Relaxed structures from a DFT study of Si on S's site in free-standing monolayer 2H-WS2

They can include metastable forms and reference structures, such as a clean host or a free molecule. Learned potentials proposed many of the starting structures, and made any amorphous part.

A slab (S71SiW36, net moment 2 μB), relaxed in rev-vdW-DF2:
108
Lattice="19.0394 0 0 -9.5197 16.4886 0 0 0 19" pbc="T T F"
S 0.008 1.827 7.911
S 3.179 1.824 7.899
S 6.349 1.83 7.9
S 9.521 1.831 7.901
S 12.69 1.831 7.896
S 15.858 1.828 7.879
S -1.587 4.59 7.879
S 1.592 4.612 7.869
S 4.766 4.58 7.892
S 7.937 4.578 7.896
S 11.11 4.578 7.899
S 14.283 4.578 7.9
S -3.174 7.331 7.896
S -0.002 7.336 7.893
S 3.176 7.34 7.887
S 6.35 7.329 7.89
S 9.525 7.325 7.895
S 12.696 7.326 7.899
S -4.759 10.076 7.901
S -1.59 10.08 7.897
S 1.583 10.083 7.89
S 4.758 10.077 7.889
S 7.934 10.073 7.89
S 11.111 10.074 7.896
S -6.343 12.823 7.9
S -3.176 12.827 7.903
S -0.005 12.827 7.898
S 3.166 12.825 7.89
S 6.338 12.816 7.887
S 9.523 12.819 7.891
S -7.923 15.572 7.899
S -4.761 15.573 7.907
S -1.59 15.573 7.903
S 1.581 15.574 7.897
S 4.752 15.571 7.893
S 7.908 15.552 7.869
W 17.445 2.753 9.443
W 3.175 -0.001 9.481
W 6.346 0.001 9.48
W 9.518 0 9.476
W 12.688 0 9.471
W 7.935 2.748 9.475
W 11.108 2.747 9.475
W 14.281 2.741 9.47
W 1.595 2.799 9.464
W 4.766 2.751 9.471
W -3.166 5.499 9.47
W 0.015 5.496 9.462
W 3.178 5.508 9.46
W 6.35 5.499 9.467
W 9.522 5.495 9.472
W 12.696 5.495 9.474
W -4.758 8.243 9.476
W -1.589 8.249 9.471
W 4.762 8.247 9.464
W 7.935 8.243 9.467
W 11.109 8.243 9.472
W 1.589 8.253 9.465
W -6.345 10.991 9.475
W -3.174 10.994 9.476
W -0.001 10.994 9.471
W 3.171 10.994 9.466
W 6.345 10.989 9.464
W 9.519 10.988 9.467
W -4.761 13.74 9.48
W -1.588 13.741 9.478
W 1.585 13.741 9.471
W 4.753 13.735 9.465
W 7.926 13.731 9.459
W 11.107 13.734 9.471
W 6.355 16.476 9.462
W 9.481 16.456 9.464
S 3.17 1.844 11.046
S 12.695 1.829 11.049
S 15.884 1.821 11.035
S -1.568 4.571 11.035
S 4.762 4.588 11.041
S 7.934 4.583 11.047
S 11.109 4.58 11.05
S 14.286 4.576 11.045
S -3.169 7.328 11.049
S 0.003 7.329 11.039
S 3.175 7.336 11.039
S 6.347 7.331 11.042
S 9.52 7.328 11.046
S 12.694 7.326 11.049
S -1.585 10.078 11.049
S 1.587 10.079 11.045
S 4.759 10.077 11.04
S 7.931 10.074 11.042
S 11.104 10.075 11.046
S 0.001 12.824 11.049
S 3.171 12.823 11.044
S 6.341 12.819 11.038
S 9.514 12.818 11.041
S -7.945 15.569 11.046
S 1.586 15.571 11.049
S 4.761 15.569 11.038
Si 0.056 1.799 11.131
S 6.347 1.836 11.053
S 9.521 1.832 11.051
S 1.594 4.608 11.052
S -4.76 10.075 11.051
S -6.35 12.822 11.052
S -3.173 12.824 11.054
S -4.76 15.573 11.056
S -1.587 15.573 11.054
S 7.912 15.552 11.052

A slab (S71SiW36, charge -1, net moment 1 μB), relaxed in rev-vdW-DF2:
108
Lattice="19.0394 0 0 -9.5197 16.4886 0 0 0 19" pbc="T T F"
S 0 1.832 7.941
S 3.191 1.816 7.9
S 6.353 1.827 7.907
S 9.52 1.829 7.909
S 12.687 1.827 7.907
S 15.849 1.816 7.9
S -1.582 4.604 7.9
S 1.581 4.604 7.9
S 4.758 4.579 7.907
S 7.933 4.579 7.908
S 11.106 4.579 7.908
S 14.281 4.58 7.907
S -3.172 7.336 7.907
S 0 7.337 7.909
S 3.172 7.336 7.907
S 6.345 7.329 7.908
S 9.52 7.328 7.908
S 12.694 7.329 7.908
S -4.758 10.078 7.909
S -1.586 10.08 7.909
S 1.586 10.081 7.909
S 4.758 10.078 7.909
S 7.932 10.078 7.908
S 11.108 10.078 7.908
S -6.339 12.821 7.907
S -3.169 12.823 7.909
S 0 12.824 7.91
S 3.169 12.823 7.909
S 6.339 12.822 7.907
S 9.52 12.827 7.907
S -7.911 15.566 7.901
S -4.752 15.568 7.909
S -1.583 15.569 7.909
S 1.584 15.569 7.909
S 4.752 15.568 7.909
S 7.91 15.566 7.901
W 4.766 2.742 9.478
W 7.935 2.746 9.484
W 11.105 2.746 9.483
W 14.273 2.743 9.477
W 1.618 2.766 9.477
W 17.422 2.767 9.477
W -3.172 5.505 9.477
W -0.001 5.509 9.484
W 3.171 5.505 9.478
W 6.346 5.496 9.481
W 9.52 5.495 9.482
W 12.693 5.496 9.481
W -4.759 8.247 9.483
W 4.758 8.247 9.484
W 7.932 8.245 9.482
W 11.107 8.245 9.482
W -1.587 8.251 9.484
W 1.587 8.251 9.484
W -6.344 10.992 9.484
W -3.171 10.994 9.485
W 0 10.995 9.486
W 3.171 10.994 9.485
W 6.344 10.992 9.484
W 9.52 10.993 9.481
W -7.924 13.738 9.478
W -4.754 13.737 9.484
W -1.585 13.739 9.486
W 1.585 13.739 9.486
W 4.754 13.737 9.485
W 7.925 13.738 9.478
W -6.336 16.483 9.484
W -3.167 16.485 9.484
W 0 16.486 9.485
W 3.167 16.485 9.484
W 6.336 16.483 9.484
W 9.519 16.452 9.477
Si 0 1.832 11.1
S 3.177 1.829 11.059
S 6.348 1.83 11.058
S 9.52 1.831 11.059
S 12.692 1.83 11.058
S 15.863 1.829 11.059
S -1.586 4.585 11.059
S 1.585 4.586 11.059
S 4.757 4.579 11.051
S 7.932 4.58 11.057
S 11.107 4.58 11.056
S 14.282 4.579 11.051
S -3.173 7.331 11.059
S 0 7.336 11.059
S 3.172 7.33 11.058
S 6.346 7.328 11.057
S 9.52 7.328 11.056
S 12.693 7.328 11.056
S -4.759 10.077 11.059
S -1.586 10.079 11.061
S 1.586 10.079 11.062
S 4.759 10.077 11.059
S 7.933 10.077 11.057
S 11.106 10.077 11.057
S -6.344 12.824 11.059
S -3.17 12.823 11.062
S 0 12.824 11.062
S 3.171 12.823 11.062
S 6.344 12.824 11.059
S 9.52 12.828 11.052
S -7.928 15.572 11.059
S -4.753 15.569 11.059
S -1.584 15.571 11.062
S 1.584 15.571 11.062
S 4.753 15.569 11.06
S 7.928 15.571 11.06

A slab (S71SiW36, charge -2), relaxed in rev-vdW-DF2:
108
Lattice="19.0394 0 0 -9.5197 16.4886 0 0 0 19" pbc="T T F"
S 0 1.832 7.799
S 3.18 1.82 7.807
S 6.35 1.826 7.816
S 9.52 1.829 7.82
S 12.69 1.826 7.816
S 15.86 1.82 7.807
S -1.579 4.592 7.807
S 1.579 4.591 7.808
S 4.757 4.578 7.815
S 7.932 4.577 7.822
S 11.107 4.578 7.821
S 14.282 4.579 7.815
S -3.169 7.334 7.816
S 0 7.334 7.814
S 3.169 7.334 7.816
S 6.344 7.329 7.822
S 9.519 7.328 7.823
S 12.696 7.329 7.821
S -4.757 10.078 7.82
S -1.585 10.08 7.818
S 1.585 10.08 7.819
S 4.757 10.078 7.821
S 7.931 10.079 7.821
S 11.108 10.079 7.821
S -6.339 12.825 7.816
S -3.169 12.824 7.818
S 0 12.824 7.819
S 3.169 12.824 7.819
S 6.34 12.825 7.816
S 9.52 12.828 7.815
S -7.92 15.574 7.807
S -4.755 15.57 7.814
S -1.584 15.569 7.819
S 1.584 15.569 7.819
S 4.755 15.57 7.815
S 7.919 15.573 7.807
W -0.001 0.017 9.377
W -1.571 2.74 9.376
W 1.572 2.739 9.377
W 4.759 2.741 9.384
W 7.932 2.743 9.394
W 11.108 2.743 9.394
W 14.28 2.741 9.383
W -3.167 5.499 9.383
W -0.001 5.501 9.387
W 3.167 5.498 9.384
W 6.342 5.494 9.392
W 9.519 5.494 9.396
W 12.697 5.494 9.392
W -4.755 8.246 9.394
W -1.584 8.249 9.392
W 1.584 8.249 9.392
W 4.755 8.246 9.395
W 7.931 8.245 9.396
W 11.108 8.246 9.395
W -6.342 10.996 9.394
W -3.17 10.994 9.394
W 0 10.995 9.395
W 3.17 10.994 9.395
W 6.343 10.996 9.394
W 9.52 10.997 9.392
W -7.927 13.745 9.383
W -4.754 13.741 9.391
W -1.584 13.739 9.395
W 1.584 13.739 9.395
W 4.754 13.741 9.392
W 7.928 13.744 9.383
W -6.342 16.487 9.386
W -3.171 16.484 9.392
W 0 16.485 9.395
W 3.171 16.484 9.392
W 6.343 16.487 9.386
S 3.147 1.833 10.959
S 6.339 1.828 10.966
S 9.52 1.829 10.969
S 12.701 1.828 10.966
S 15.894 1.834 10.958
S -1.575 4.556 10.958
S 1.574 4.556 10.958
S 4.747 4.573 10.958
S 7.929 4.577 10.968
S 11.11 4.577 10.967
S 14.292 4.573 10.958
S -3.166 7.323 10.966
S 0 7.325 10.966
S 3.166 7.323 10.966
S 6.342 7.326 10.968
S 9.52 7.328 10.969
S 12.697 7.326 10.967
S -4.757 10.078 10.969
S -1.585 10.077 10.97
S 1.585 10.077 10.97
S 4.758 10.078 10.969
S 7.933 10.081 10.967
S 11.107 10.081 10.967
S -6.347 12.833 10.966
S -3.172 12.825 10.97
S 0 12.824 10.971
S 3.172 12.826 10.97
S 6.347 12.833 10.966
S 9.52 12.839 10.958
S -7.948 15.595 10.957
S -4.763 15.574 10.965
S -1.587 15.571 10.97
S 1.587 15.571 10.97
S 4.763 15.574 10.966
S 7.948 15.595 10.959
Si 0 1.831 11.201
